Relaxed point defects in NaBrO2 (P21/c)

Each is one defect in a periodic cell, named by the atoms that it adds and removes. Nearby atoms may have rearranged, and its site needn't be the most stable one. Unless it was free, the lattice is the bulk crystal's, which may come from another functional.

Br in place of one O atom (Br21Na20O39, charge -3), loosely relaxed in r2SCAN:
80
Lattice="0 11.2055 0 1.5235 0 -11.1668 -10.0719 0 -5.5036" pbc="T T T"
Na -8.314 1.651 -16.289
Br -7.596 4.645 -15.767
O -8.304 10.685 -15.492
Br -6.7 10.216 -15.068
O -7.895 3.316 -14.676
Na -5.944 7.295 -14.577
O -3.734 7.721 -13.535
O -7.962 7.778 -13.368
Na -5.811 3.539 -13.252
Br -8.994 0.521 -12.719
Br -4.773 0.625 -12.665
O -6.804 0.271 -12.599
O -2.905 0.411 -12.61
O -5.553 5.934 -12.511
O -1.249 6.186 -12.508
Br -8.225 6.35 -12.368
Br -3.898 6.449 -12.345
Na -7.417 9.463 -11.725
O -4.835 2.029 -11.562
O -0.748 2.221 -11.638
Na -2.906 9.524 -11.635
Br -8.407 3.346 -11.216
O -0.763 9.109 -10.572
Na -2.722 1.626 -10.525
O -4.918 8.841 -10.536
Na -6.723 1.351 -10.422
Br -5.937 4.615 -10.052
Br -1.888 4.806 -10.063
O -0.159 5.086 -10.007
O -4.345 5.274 -9.704
O -6.93 10.377 -9.518
O -2.641 10.684 -9.479
Br -5.198 10.137 -9.391
O -9.233 5.546 -9.284
Br -0.913 10.36 -9.298
O -2.088 3.456 -8.964
Na -0.137 7.382 -9.045
Na -4.396 7.35 -8.783
O -6.153 3.493 -8.731
Na -8.731 7.611 -8.667
Na 0.152 3.671 -8.074
Na -8.38 3.846 -7.852
O -2.165 7.8 -7.753
Na -4.044 3.871 -7.659
O -6.441 7.797 -7.699
Br -7.651 0.895 -7.402
O -0.887 0.52 -7.16
O -4.952 0.497 -7.112
Br -3.245 0.938 -7.125
O 0.166 5.997 -7.141
O -4.059 6.087 -6.784
O -8.398 6.177 -6.744
Br -2.351 6.425 -6.687
Br -6.71 6.516 -6.534
Na -1.532 9.635 -6.251
Na -5.925 9.651 -6.251
O -7.806 2.228 -6.158
O -3.278 2.292 -5.982
Na -5.686 1.656 -5.103
O -7.882 8.952 -5.096
O -3.618 9.034 -5.103
Na -1.124 1.783 -5.014
O 0.631 9.023 -4.939
Br -4.957 4.628 -4.385
O -7.47 5.061 -4.216
O -5.596 10.677 -4.162
O -1.316 10.765 -4.174
Br -0.733 4.983 -4.129
O -3.303 5.071 -4.076
Br -3.917 10.302 -3.91
Br 0.352 10.373 -3.855
Na -3.164 7.33 -3.44
O -5.213 3.276 -3.312
O -0.846 3.472 -3.254
O -0.858 7.926 -2.195
Na -2.902 3.829 -2.094
O -0.373 0.692 -1.644
Br -2.121 0.907 -1.638
Br -1.101 6.609 -1.072
Na -0.373 9.696 -0.727

Br in place of one O atom (Br21Na20O39, charge -2, atomic moments summing to 0.8 μB), loosely relaxed in r2SCAN:
80
Lattice="0 11.2055 0 1.5235 0 -11.1668 -10.0719 0 -5.5036" pbc="T T T"
Na -8.316 1.679 -16.29
Br -7.613 4.648 -15.76
O -8.278 10.713 -15.532
Br -6.685 10.198 -15.12
O -7.919 3.332 -14.655
Na -5.953 7.278 -14.549
O -3.706 7.764 -13.476
O -7.969 7.777 -13.368
Na -5.839 3.699 -13.265
Br -4.775 0.762 -12.75
Br -9.034 0.37 -12.707
O -6.548 0.262 -12.504
O -3.009 0.367 -12.49
O -5.558 5.992 -12.491
O -1.259 6.195 -12.51
Br -8.244 6.373 -12.34
Br -3.885 6.446 -12.34
Na -7.364 9.388 -11.661
Na -2.906 9.414 -11.676
O -4.827 2.077 -11.595
O -0.779 2.221 -11.645
Br -8.474 3.271 -11.272
O -4.952 8.867 -10.582
O -0.742 9.064 -10.602
Na -2.72 1.627 -10.469
Na -6.683 1.426 -10.303
Br -5.997 4.623 -10.061
Br -1.933 4.793 -10.077
O -0.211 5.091 -10.008
O -4.4 5.268 -9.71
O -6.922 10.415 -9.509
O -2.626 10.655 -9.484
O -9.169 5.541 -9.363
Br -5.202 10.137 -9.401
Br -0.911 10.312 -9.357
Na -0.141 7.34 -9.052
O -2.131 3.45 -8.966
O -6.186 3.441 -8.786
Na -4.424 7.359 -8.806
Na -8.746 7.607 -8.661
Na 0.11 3.744 -8.088
Na -8.408 3.835 -7.852
O -2.16 7.795 -7.781
Na -4.084 3.936 -7.679
O -6.472 7.799 -7.702
Br -7.641 0.877 -7.376
Br -3.228 0.995 -7.165
O -4.865 0.409 -7.068
O -0.816 0.479 -7.11
O 0.152 6.01 -7.124
O -4.077 6.125 -6.787
O -8.424 6.168 -6.733
Br -2.365 6.442 -6.69
Br -6.729 6.501 -6.556
Na -5.908 9.608 -6.239
Na -1.53 9.587 -6.244
O -7.809 2.219 -6.146
O -3.278 2.353 -6.049
Na -5.686 1.683 -5.14
O -7.898 8.918 -5.111
O -3.605 9.021 -5.091
Na -1.094 1.826 -5.013
O 0.612 9.015 -4.937
Br -4.957 4.634 -4.361
O -7.491 5.063 -4.187
O -1.308 10.817 -4.199
Br -0.7 4.998 -4.134
O -3.297 5.067 -4.08
O -5.573 10.688 -4.146
Br -3.873 10.351 -3.976
Br 0.343 10.369 -3.862
Na -3.152 7.335 -3.435
O -5.217 3.266 -3.305
O -0.81 3.502 -3.221
O -0.856 7.905 -2.203
Na -2.855 3.869 -2.085
O -0.407 0.619 -1.599
Br -2.128 0.881 -1.602
Br -1.111 6.6 -1.071
Na -0.296 9.62 -0.73

Br in place of one Na atom (Br21Na19O40, charge +2), relaxed in r2SCAN:
80
Lattice="0 11.2055 0 1.5235 0 -11.1668 -10.0719 0 -5.5036" pbc="T T T"
Br -8.466 1.841 -16.182
Br -7.534 4.774 -15.545
Br -6.893 10.055 -14.872
O -8.601 9.873 -14.82
O -7.803 3.339 -14.558
Na -5.761 7.269 -14.47
Na -5.404 3.839 -13.388
O -3.589 7.729 -13.402
O -7.796 7.633 -13.279
Br -4.75 0.867 -12.917
O -3.094 0.407 -12.656
Br -9.032 0.761 -12.746
O -7.348 0.351 -12.616
O -5.449 5.985 -12.426
O -1.163 6.139 -12.446
Br -3.791 6.461 -12.222
Br -8.108 6.389 -12.112
O -1.01 2.293 -11.859
O -4.991 2.149 -11.753
Na -3.086 9.446 -11.779
O -9.192 2.131 -11.678
Na -7.349 9.369 -11.646
O -0.89 9.078 -10.765
Na -6.996 1.688 -10.588
Na -2.866 1.79 -10.566
O -5.096 8.991 -10.627
Br -6.072 4.667 -10.082
Br -1.744 4.765 -10.031
O -8.744 5.137 -9.757
O -4.419 5.102 -9.803
O -0.097 5.228 -9.764
O -2.715 10.806 -9.709
Br -1.051 10.349 -9.596
O -6.998 10.7 -9.648
Br -5.326 10.258 -9.448
O -6.359 3.418 -8.92
O -2.028 3.479 -8.89
Na -4.453 7.343 -8.944
Na -8.781 7.353 -8.85
Na 0.055 7.49 -8.886
Na 0.217 3.808 -7.82
O -6.504 7.803 -7.776
O -2.087 7.847 -7.801
Na -4.088 3.919 -7.709
Na -8.441 3.987 -7.703
Br -3.168 0.906 -7.296
Br -7.313 1.082 -7.283
O -5.761 0.354 -7.06
O -1.514 0.449 -7.04
O 0.283 6.04 -6.868
O -4.057 6.167 -6.909
O -8.44 6.157 -6.788
Br -2.382 6.557 -6.672
Br -6.746 6.507 -6.635
O -7.236 2.496 -6.315
O -3.41 2.157 -6.11
Na -5.931 9.424 -6.107
Na -1.568 9.499 -6.045
Na -1.201 1.745 -4.968
O -8.012 8.991 -5.013
O -3.642 9.047 -4.983
Na -5.411 1.72 -4.924
O 0.63 9.029 -4.937
Br -4.673 4.738 -4.502
Br -0.342 4.7 -4.5
O -3.007 5.2 -4.293
O -7.363 5.077 -4.195
O -5.651 10.697 -4.112
O -1.194 10.806 -3.901
Br -3.988 10.286 -3.809
Br 0.496 10.376 -3.837
O -4.876 3.442 -3.346
O -0.605 3.436 -3.323
Na -3.017 7.366 -3.345
Na -2.692 4.007 -2.267
O -0.772 7.826 -2.236
Br -2.057 1.008 -1.701
Br -1.014 6.547 -1.077
O -0.226 0.675 -0.962
Na -0.245 9.465 -0.573

Br in place of one Na atom (Br21Na19O40, charge +1, atomic moments summing to 0.8 μB), loosely relaxed in r2SCAN:
80
Lattice="0 11.2055 0 1.5235 0 -11.1668 -10.0719 0 -5.5036" pbc="T T T"
Br -8.49 1.844 -16.184
Br -7.539 4.795 -15.534
O -8.582 9.873 -14.86
Br -6.873 10.06 -14.908
O -7.816 3.353 -14.561
Na -5.759 7.278 -14.459
Na -5.407 3.841 -13.387
O -3.593 7.743 -13.401
O -7.8 7.65 -13.277
Br -4.771 0.854 -12.899
Br -9.036 0.779 -12.753
O -7.35 0.355 -12.619
O -3.111 0.397 -12.649
O -1.155 6.154 -12.451
O -5.452 5.983 -12.43
Br -3.786 6.451 -12.236
Br -8.101 6.378 -12.131
O -1.039 2.29 -11.872
O -5 2.156 -11.752
Na -3.087 9.437 -11.777
O -9.191 2.147 -11.673
Na -7.352 9.38 -11.653
O -0.885 9.083 -10.764
Na -7.004 1.687 -10.574
O -5.099 8.982 -10.627
Na -2.88 1.799 -10.549
Br -6.077 4.67 -10.054
Br -1.743 4.78 -10.007
O -8.741 5.108 -9.752
O -4.407 5.07 -9.811
O -0.084 5.239 -9.765
O -7.009 10.696 -9.655
O -2.718 10.81 -9.706
Br -1.049 10.367 -9.604
Br -5.33 10.274 -9.469
Na -4.436 7.332 -8.959
O -6.352 3.393 -8.915
O -2.006 3.458 -8.893
Na -8.776 7.34 -8.863
Na 0.058 7.495 -8.889
Na 0.204 3.82 -7.806
O -6.486 7.801 -7.792
O -2.089 7.866 -7.808
Na -4.077 3.906 -7.715
Na -8.429 3.97 -7.694
Br -3.178 0.9 -7.249
Br -7.346 1.065 -7.216
O -5.767 0.364 -7.079
O -1.514 0.438 -7.013
O 0.279 6.049 -6.859
O -4.051 6.162 -6.919
O -8.423 6.151 -6.802
Br -2.37 6.549 -6.701
Br -6.729 6.506 -6.648
O -7.23 2.5 -6.273
O -3.403 2.187 -6.089
Na -5.899 9.427 -6.131
Na -1.572 9.498 -6.051
Na -1.195 1.748 -4.97
O -7.985 8.974 -5.033
O -3.638 9.022 -4.994
Na -5.399 1.706 -4.921
O 0.626 9.027 -4.941
Br -4.675 4.734 -4.499
Br -0.352 4.702 -4.471
O -3.011 5.205 -4.282
O -7.363 5.084 -4.194
O -5.651 10.678 -4.114
O -1.197 10.8 -3.898
Br -3.978 10.278 -3.829
Br 0.495 10.374 -3.839
O -4.88 3.434 -3.345
O -0.616 3.42 -3.307
Na -3.019 7.372 -3.342
Na -2.699 4.022 -2.254
O -0.753 7.84 -2.243
Br -2.095 1.004 -1.718
Br -1.003 6.558 -1.082
O -0.254 0.69 -0.971
Na -0.247 9.474 -0.579
